Relaxed crystal structures

NaRh2P2 (I4/mmm), relaxed in r2SCAN:
{"group": "I4/mmm", "cell": {"a": 3.888, "c": 11.713}, "sites": [["Na", "2a", 0, 0, 0], ["Rh", "4d", 0, 0.5, 0.25], ["P", "4e", 0, 0, 0.3594]]}

NaRh2P2 (I4/mmm), relaxed in r2SCAN:
{"group": "I4/mmm", "cell": {"a": 3.978, "c": 9.661}, "sites": [["Na", "2a", 0, 0, 0], ["Rh", "4d", 0, 0.5, 0.25], ["P", "4e", 0, 0, 0.38]]}

LiRh2P2 (P-4m2), relaxed in r2SCAN:
{"group": "P-4m2", "cell": {"a": 3.889, "c": 5.902}, "sites": [["Li", "1d", 0, 0, 0.5], ["Rh", "1a", 0, 0, 0], ["Rh", "1b", 0.5, 0.5, 0], ["P", "2g", 0, 0.5, 0.2145]]}
